Relaxed structures from a DFT study of gaseous Ga(OMe)3; name: trimethoxogallium

They can include metastable forms and fragments. An ion may have rearranged or come apart. Learned potentials proposed many of the starting structures.

The neutral form of Ga(OMe)3 (3 C, 1 Ga, 9 H and 3 O atoms, singlet), relaxed in ωB97X-D3(BJ):
16
pbc="F F F"
Ga 0.005 0 -0.001
C 0.874 -0.953 -2.464
O 0.21 0.084 -1.756
H 0.18 -1.417 -3.185
H 1.723 -0.53 -3.028
H 1.262 -1.746 -1.8
C -1.374 2.41 0.15
O -0.844 1.296 0.854
H -1.252 2.325 -0.944
H -0.873 3.336 0.481
H -2.452 2.506 0.37
C 0.499 -1.457 2.314
O 0.642 -1.382 0.903
H 1.494 -1.466 2.792
H -0.019 -2.394 2.582
H -0.077 -0.613 2.733

The cation of Ga(OMe)3 (3 C, 1 Ga, 9 H and 3 O atoms, charge +1, doublet), relaxed in ωB97X-D3(BJ):
16
pbc="F F F"
Ga -0.283 0.226 0.522
C 0.876 -0.624 -2.166
O 0.08 0.311 -1.358
H 0.224 -1.062 -2.933
H 1.713 -0.071 -2.611
H 1.237 -1.391 -1.472
C -1.618 2.5 -0.094
O -1.3 1.596 0.893
H -0.303 1.051 -1.858
H -1.026 3.423 -0.105
H -2.667 2.502 -0.411
C 0.608 -1.707 2.386
O 0.556 -1.187 1.04
H 1.031 -0.967 3.081
H 1.264 -2.588 2.359
H -0.392 -2.013 2.728

The anion of Ga(OMe)3 (3 C, 1 Ga, 9 H and 3 O atoms, charge -1, doublet), relaxed in ωB97X-D3(BJ):
16
pbc="F F F"
Ga -0.544 -0.438 -0.229
C 1.396 -0.507 -2.251
O 0.426 0.295 -1.652
H 0.964 -1.371 -2.805
H 1.978 0.085 -2.989
H 2.119 -0.928 -1.52
C -1.662 2.113 0.107
O -1.167 1.003 0.79
H -0.95 2.508 -0.647
H -1.877 2.936 0.822
H -2.614 1.902 -0.432
C 0.373 -1.518 2.189
O 0.689 -1.352 0.841
H 1.237 -1.962 2.729
H -0.49 -2.202 2.351
H 0.122 -0.562 2.694
